Relaxed structures: Pm-3m KZnF3(100) on P-43m Cu3NbSe4(100)

4 cells of KZnF3(100) on 2 of Cu3NbSe4(100), with [001] along [011]; the film is strained by −1.5% and −1.5% in the plane and +1.4% along its normal. The learned potential PET-MAD placed the film on the substrate, for up to three pairs of terminations. DFT then relaxed up to 6 Å on each side of the interface, with the rest of the substrate held and the rest of the film rigid, and the same atoms of each slab alone.

The interface (24 Cu, 60 F, 20 K, 8 Nb, 32 Se and 20 Zn atoms), relaxed in r2SCAN+rVV10:
164
Lattice="5.6223 5.6223 0 -5.6223 5.6223 0 0 0 56" pbc="T T F"
Cu 2.804 2.813 7.011
Se 1.373 1.376 8.147
Se -1.383 4.239 8.126
Se 1.382 7.003 8.123
Se -1.377 9.865 8.146
Cu -0.012 2.856 9.548
Cu -2.77 5.608 9.546
Cu 2.76 5.633 9.548
Cu 0.01 8.381 9.548
Nb 2.81 8.432 9.457
Nb 2.809 2.81 9.596
Se 4.21 7.029 10.918
Se 1.406 9.831 10.918
Se 1.393 4.223 10.983
Se -1.401 7.014 10.981
Cu -2.811 2.811 12.34
Cu 2.811 2.811 12.34
Se 1.397 1.397 13.737
Se -1.397 4.226 13.737
Se 4.226 4.226 13.737
Se 1.397 7.019 13.737
Nb -2.811 2.811 15.151
Cu 0 2.811 15.151
Nb 2.811 2.811 15.151
Cu -2.811 5.622 15.151
Cu 2.811 5.622 15.151
Cu 0 8.433 15.151
Se -1.397 1.397 16.566
Se -4.226 4.226 16.566
Se 1.397 4.226 16.566
Se -1.397 7.019 16.566
Cu -2.811 2.811 17.962
Cu 2.811 2.811 17.962
Se 1.397 1.397 19.359
Se -1.397 4.226 19.359
Se 4.226 4.226 19.359
Se 1.397 7.019 19.359
Nb -2.811 2.811 20.774
Cu 0 2.811 20.774
Nb 2.811 2.811 20.774
Cu -2.811 5.622 20.774
Cu 2.811 5.622 20.774
Cu 0 8.433 20.774
Se -1.397 1.397 22.188
Se -4.226 4.226 22.188
Se 1.397 4.226 22.188
Se -1.397 7.019 22.188
Cu -2.809 2.814 23.549
Cu 2.812 2.814 23.619
Se -1.39 4.242 24.922
Se 1.385 7.018 24.923
Se 1.409 1.421 25.024
Se 4.206 4.219 25.023
Nb -2.816 2.822 26.311
Cu 0.003 2.88 26.377
Cu -2.753 5.639 26.374
Cu 2.748 5.625 26.376
Cu -0.011 8.382 26.374
Nb 2.807 2.821 26.496
Se -1.388 1.394 27.738
Se -4.247 4.254 27.73
Se 1.355 4.274 27.805
Se -1.363 6.992 27.805
Cu -2.819 2.827 28.918
F -0.066 2.85 30.612
Zn 1.387 4.252 30.574
F -2.829 5.614 30.609
F 5.594 5.647 30.581
F -0.026 5.652 30.631
F 2.774 5.719 30.608
Zn -1.427 7.066 30.571
F 0.039 8.454 30.607
Zn -1.365 1.382 30.709
F 2.798 2.854 30.692
Zn -4.293 4.309 30.707
F -2.825 2.854 30.839
K 1.417 1.475 32.636
K 4.166 4.223 32.639
F 1.38 4.262 32.639
F -1.42 7.061 32.638
F -1.39 1.407 32.689
F -4.274 4.291 32.688
K -1.391 4.291 32.654
K 1.35 7.032 32.652
F -0.019 0.043 34.728
Zn -1.425 1.444 34.714
F -2.835 2.849 34.682
F 2.787 2.849 34.687
F -0.023 2.858 34.697
Zn -4.24 4.259 34.713
Zn 1.384 4.257 34.689
F -2.826 5.662 34.696
F -0.019 5.666 34.699
F 2.789 5.659 34.697
Zn -1.427 7.069 34.689
F -0.026 8.473 34.697
F -1.428 1.447 36.733
K 1.383 1.447 36.733
F -4.239 4.258 36.733
K -1.428 4.258 36.733
F 1.383 4.258 36.733
K 4.195 4.258 36.733
F -1.428 7.069 36.733
K 1.383 7.069 36.733
F -0.022 0.041 38.778
Zn -1.428 1.447 38.778
F -2.833 2.853 38.778
F -0.022 2.852 38.778
F 2.789 2.852 38.778
Zn -4.239 4.258 38.778
Zn 1.383 4.258 38.778
F -2.833 5.664 38.778
F -0.022 5.664 38.778
F 2.789 5.664 38.778
Zn -1.428 7.069 38.778
F -0.022 8.475 38.778
F -1.428 1.447 40.824
K 1.383 1.447 40.824
F -4.239 4.258 40.824
K -1.428 4.258 40.824
F 1.383 4.258 40.824
K 4.195 4.258 40.824
F -1.428 7.069 40.824
K 1.383 7.069 40.824
F -0.022 0.041 42.869
Zn -1.428 1.447 42.869
F -2.833 2.853 42.869
F -0.022 2.852 42.869
F 2.789 2.852 42.869
Zn -4.239 4.258 42.869
Zn 1.383 4.258 42.869
F -2.833 5.664 42.869
F -0.022 5.664 42.869
F 2.789 5.664 42.869
Zn -1.428 7.069 42.869
F -0.022 8.475 42.869
F -1.429 1.447 44.907
K 1.382 1.445 44.879
F -4.24 4.258 44.907
K -1.429 4.256 44.879
F 1.383 4.258 44.907
K 4.193 4.256 44.879
F -1.429 7.07 44.907
K 1.382 7.067 44.879
F -0.023 0.044 46.918
F -2.834 2.855 46.918
F -0.022 2.852 46.917
F 2.788 2.855 46.918
F -2.833 5.663 46.917
F -0.023 5.666 46.918
F 2.789 5.663 46.917
F -0.022 8.474 46.917
Zn -1.43 1.447 46.962
Zn -4.241 4.258 46.962
Zn 1.381 4.258 46.962
Zn -1.43 7.07 46.962
K 1.383 1.45 48.829
K -1.428 4.261 48.829
K 4.194 4.261 48.829
K 1.383 7.072 48.829
F -1.432 1.448 48.976
F -4.243 4.26 48.976
F 1.379 4.26 48.976
F -1.432 7.071 48.976

The strained slab of Pm-3m KZnF3(100) alone (60 F, 20 K and 20 Zn atoms), relaxed in r2SCAN+rVV10:
100
Lattice="5.6223 5.6223 0 -5.6223 5.6223 0 0 0 32" pbc="T T F"
F -0.026 0.046 6.803
F -2.836 2.857 6.802
F -0.026 2.857 6.802
F 2.786 2.857 6.802
F -2.837 5.668 6.802
F -0.026 5.668 6.802
F 2.786 5.668 6.803
F -0.026 8.479 6.802
Zn -1.431 1.451 6.89
Zn -4.242 4.262 6.89
Zn 1.38 4.262 6.89
Zn -1.431 7.073 6.89
K 1.38 1.451 8.827
K -1.431 4.262 8.824
K 4.191 4.262 8.825
K 1.381 7.073 8.826
F -1.431 1.451 8.885
F -4.242 4.262 8.886
F 1.38 4.261 8.886
F -1.431 7.073 8.885
F -0.02 0.049 10.91
Zn -1.431 1.45 10.925
F -2.841 2.851 10.91
F -0.029 2.86 10.91
F 2.781 2.851 10.91
Zn -4.242 4.261 10.925
Zn 1.381 4.261 10.925
F -2.832 5.662 10.91
F -0.02 5.671 10.91
F 2.791 5.662 10.91
Zn -1.431 7.072 10.925
F -0.03 8.482 10.91
F -1.43 1.449 12.953
K 1.381 1.449 12.953
F -4.241 4.26 12.953
K -1.43 4.26 12.953
F 1.381 4.26 12.953
K 4.192 4.26 12.953
F -1.43 7.071 12.953
K 1.381 7.071 12.953
F -0.025 0.043 14.998
Zn -1.43 1.449 14.998
F -2.836 2.854 14.998
F -0.024 2.854 14.998
F 2.787 2.854 14.998
Zn -4.241 4.26 14.998
Zn 1.381 4.26 14.998
F -2.836 5.666 14.998
F -0.024 5.666 14.998
F 2.787 5.666 14.998
Zn -1.43 7.071 14.998
F -0.024 8.477 14.998
F -1.43 1.449 17.044
K 1.381 1.449 17.044
F -4.241 4.26 17.044
K -1.43 4.26 17.044
F 1.381 4.26 17.044
K 4.192 4.26 17.044
F -1.43 7.071 17.044
K 1.381 7.071 17.044
F -0.025 0.043 19.089
Zn -1.43 1.449 19.089
F -2.836 2.854 19.089
F -0.024 2.854 19.089
F 2.787 2.854 19.089
Zn -4.241 4.26 19.089
Zn 1.381 4.26 19.089
F -2.836 5.666 19.089
F -0.024 5.666 19.089
F 2.787 5.666 19.089
Zn -1.43 7.071 19.089
F -0.024 8.477 19.089
F -1.431 1.449 21.127
K 1.379 1.447 21.099
F -4.242 4.261 21.127
K -1.432 4.258 21.099
F 1.38 4.261 21.127
K 4.19 4.258 21.099
F -1.431 7.072 21.127
K 1.379 7.069 21.099
F -0.025 0.046 23.138
F -2.836 2.857 23.138
F -0.025 2.854 23.137
F 2.786 2.857 23.138
F -2.836 5.665 23.137
F -0.025 5.668 23.138
F 2.786 5.665 23.137
F -0.025 8.476 23.137
Zn -1.432 1.449 23.182
Zn -4.244 4.261 23.182
Zn 1.379 4.261 23.182
Zn -1.433 7.072 23.182
K 1.38 1.452 25.049
K -1.431 4.263 25.049
K 4.192 4.263 25.049
K 1.38 7.074 25.049
F -1.434 1.45 25.196
F -4.245 4.261 25.196
F 1.377 4.261 25.196
F -1.434 7.073 25.196

The interface (24 Cu, 60 F, 20 K, 8 Nb, 32 Se and 20 Zn atoms), relaxed in r2SCAN+rVV10:
164
Lattice="5.6223 5.6223 0 -5.6223 5.6223 0 0 0 56" pbc="T T F"
Cu 2.804 2.813 6.87
Se 1.373 1.376 8.005
Se -1.383 4.239 7.984
Se 1.382 7.003 7.981
Se -1.377 9.865 8.004
Nb 2.81 8.432 9.316
Cu -0.012 2.856 9.407
Cu -2.77 5.608 9.405
Cu 2.76 5.633 9.406
Cu 0.01 8.381 9.406
Nb 2.809 2.81 9.454
Se 1.393 4.223 10.842
Se -1.401 7.014 10.84
Se 4.21 7.029 10.776
Se 1.406 9.831 10.776
Cu -2.811 2.811 12.199
Cu 2.811 2.811 12.199
Se 1.397 1.397 13.595
Se -1.397 4.226 13.595
Se 4.226 4.226 13.595
Se 1.397 7.019 13.595
Nb -2.811 2.811 15.01
Cu 0 2.811 15.01
Nb 2.811 2.811 15.01
Cu -2.811 5.622 15.01
Cu 2.811 5.622 15.01
Cu 0 8.433 15.01
Se -1.397 1.397 16.424
Se -4.226 4.226 16.424
Se 1.397 4.226 16.424
Se -1.397 7.019 16.424
Cu -2.811 2.811 17.821
Cu 2.811 2.811 17.821
Se 1.397 1.397 19.218
Se -1.397 4.226 19.218
Se 4.226 4.226 19.218
Se 1.397 7.019 19.218
Nb -2.811 2.811 20.632
Cu 0 2.811 20.632
Nb 2.811 2.811 20.632
Cu -2.811 5.622 20.632
Cu 2.811 5.622 20.632
Cu 0 8.433 20.632
Se -1.397 1.397 22.046
Se -4.226 4.226 22.046
Se 1.397 4.226 22.046
Se -1.397 7.019 22.046
Cu -2.809 2.812 23.408
Cu -2.812 8.428 23.468
Se -1.386 4.222 24.787
Se 1.399 7.008 24.78
Se -4.207 7.017 24.868
Se -1.403 9.823 24.865
Cu 0.015 2.855 26.219
Cu -2.749 5.617 26.226
Cu 2.755 5.6 26.213
Cu -0.002 8.362 26.221
Nb 2.82 8.421 26.181
Nb -2.804 8.421 26.33
Se 4.242 6.986 27.608
Se 1.393 9.836 27.622
Se 1.379 4.236 27.657
Se -1.369 6.984 27.66
Cu 2.782 8.368 28.8
F 2.745 8.293 30.683
F -0.055 11.099 30.746
K 0.052 2.676 30.808
K 2.755 5.381 30.804
F -0.063 5.473 30.761
K -2.857 5.59 30.816
F -2.867 8.292 30.802
K -0.157 8.294 30.809
Zn -0.056 5.478 32.74
F 1.379 6.882 32.746
F 4.163 6.913 32.742
Zn -0.055 11.101 32.731
F -1.49 4.073 32.753
F 1.335 4.062 32.827
F -4.262 6.868 32.819
F -1.444 6.896 32.827
Zn -2.866 8.291 32.788
Zn 2.755 8.289 32.804
F -1.471 9.712 32.821
F 1.349 9.668 32.752
K -0.05 2.663 34.821
K -2.867 5.482 34.819
F -0.055 5.478 34.801
K 2.756 5.472 34.819
F -2.867 8.288 34.821
K -0.061 8.29 34.821
F 2.756 8.284 34.821
F -0.056 11.101 34.798
F -1.461 4.071 36.844
F 1.35 4.071 36.844
Zn -0.055 5.477 36.844
F -4.272 6.882 36.844
F -1.461 6.882 36.844
F 1.35 6.882 36.844
F 4.161 6.882 36.844
Zn -2.867 8.288 36.844
Zn 2.756 8.288 36.844
F -1.461 9.694 36.844
F 1.35 9.694 36.844
Zn -0.056 11.099 36.844
K -0.055 2.666 38.889
K -2.867 5.477 38.889
F -0.055 5.477 38.889
K 2.756 5.477 38.889
F -2.867 8.288 38.889
K -0.056 8.288 38.889
F 2.756 8.288 38.889
F -0.056 11.099 38.889
F -1.461 4.071 40.934
F 1.35 4.071 40.934
Zn -0.055 5.477 40.934
F -4.272 6.882 40.934
F -1.461 6.882 40.934
F 1.35 6.882 40.934
F 4.161 6.882 40.934
Zn -2.867 8.288 40.934
Zn 2.756 8.288 40.934
F -1.461 9.694 40.934
F 1.35 9.694 40.934
Zn -0.056 11.099 40.934
K -0.055 2.666 42.979
K -2.867 5.477 42.979
F -0.055 5.477 42.979
K 2.756 5.477 42.979
F -2.867 8.288 42.979
K -0.056 8.288 42.979
F 2.756 8.288 42.979
F -0.056 11.099 42.979
F -1.461 4.071 45.017
F 1.349 4.073 45.016
Zn -0.057 5.477 45.01
F -4.272 6.883 45.017
F -1.462 6.884 45.016
F 1.35 6.883 45.017
F 4.16 6.884 45.016
Zn -2.868 8.289 45.01
Zn 2.754 8.289 45.01
F -1.461 9.694 45.017
F 1.349 9.695 45.016
Zn -0.057 11.1 45.01
F -0.057 5.478 47.047
F -2.868 8.289 47.047
F 2.754 8.289 47.047
F -0.057 11.1 47.047
K -0.058 2.667 47.109
K -2.869 5.478 47.109
K 2.753 5.478 47.109
K -0.058 8.289 47.109
Zn -0.058 5.479 49.049
Zn -2.869 8.291 49.049
Zn 2.753 8.291 49.049
Zn -0.058 11.102 49.049
F -1.464 4.074 49.124
F 1.348 4.075 49.125
F -4.275 6.885 49.124
F -1.463 6.886 49.125
F 1.347 6.885 49.124
F 4.159 6.886 49.125
F -1.464 9.696 49.124
F 1.348 9.697 49.125

The strained slab of Pm-3m KZnF3(100) alone (60 F, 20 K and 20 Zn atoms), relaxed in r2SCAN+rVV10:
100
Lattice="5.6223 5.6223 0 -5.6223 5.6223 0 0 0 32" pbc="T T F"
F -0.056 5.47 6.806
F -2.868 8.281 6.806
F 2.755 8.281 6.806
F -0.056 11.092 6.806
K -0.055 2.66 6.953
K -2.866 5.471 6.953
K 2.756 5.471 6.953
K -0.055 8.282 6.953
Zn -0.055 5.469 8.822
Zn -2.866 8.28 8.822
Zn 2.756 8.28 8.822
Zn -0.055 11.091 8.822
F -1.459 4.062 8.863
F 1.351 4.064 8.862
F -4.27 6.874 8.863
F -1.46 6.875 8.862
F 1.352 6.874 8.863
F 4.162 6.875 8.862
F -1.459 9.685 8.863
F 1.351 9.686 8.862
K -0.053 2.658 10.902
K -2.865 5.469 10.902
F -0.054 5.469 10.875
K 2.758 5.469 10.902
F -2.865 8.28 10.875
K -0.053 8.28 10.902
F 2.757 8.28 10.875
F -0.054 11.091 10.875
F -1.459 4.063 12.913
F 1.352 4.063 12.913
Zn -0.054 5.468 12.913
F -4.27 6.874 12.913
F -1.459 6.874 12.913
F 1.352 6.874 12.913
F 4.163 6.874 12.913
Zn -2.865 8.28 12.913
Zn 2.758 8.28 12.913
F -1.459 9.685 12.913
F 1.352 9.685 12.913
Zn -0.053 11.091 12.913
K -0.053 2.657 14.958
K -2.865 5.468 14.958
F -0.054 5.468 14.958
K 2.758 5.468 14.958
F -2.865 8.28 14.958
K -0.054 8.28 14.958
F 2.758 8.28 14.958
F -0.053 11.091 14.958
F -1.459 4.063 17.003
F 1.352 4.063 17.003
Zn -0.054 5.468 17.003
F -4.27 6.874 17.003
F -1.459 6.874 17.003
F 1.352 6.874 17.003
F 4.163 6.874 17.003
Zn -2.865 8.28 17.003
Zn 2.758 8.28 17.003
F -1.459 9.685 17.003
F 1.352 9.685 17.003
Zn -0.053 11.091 17.003
K -0.053 2.657 19.048
K -2.865 5.468 19.048
F -0.054 5.468 19.048
K 2.758 5.468 19.048
F -2.865 8.28 19.048
K -0.054 8.28 19.048
F 2.758 8.28 19.048
F -0.053 11.091 19.048
F -1.459 4.063 21.086
F 1.351 4.064 21.085
Zn -0.055 5.469 21.079
F -4.27 6.874 21.086
F -1.46 6.875 21.085
F 1.352 6.874 21.086
F 4.162 6.875 21.085
Zn -2.866 8.28 21.079
Zn 2.756 8.28 21.079
F -1.459 9.685 21.086
F 1.351 9.687 21.085
Zn -0.055 11.091 21.079
F -0.055 5.469 23.116
F -2.866 8.28 23.116
F 2.756 8.28 23.116
F -0.055 11.091 23.116
K -0.056 2.659 23.178
K -2.867 5.47 23.178
K 2.755 5.47 23.178
K -0.056 8.281 23.178
Zn -0.056 5.471 25.118
Zn -2.867 8.282 25.118
Zn 2.755 8.282 25.118
Zn -0.056 11.094 25.118
F -1.462 4.066 25.193
F 1.35 4.067 25.194
F -4.273 6.877 25.193
F -1.462 6.878 25.194
F 1.349 6.877 25.193
F 4.161 6.878 25.194
F -1.462 9.688 25.193
F 1.35 9.689 25.194
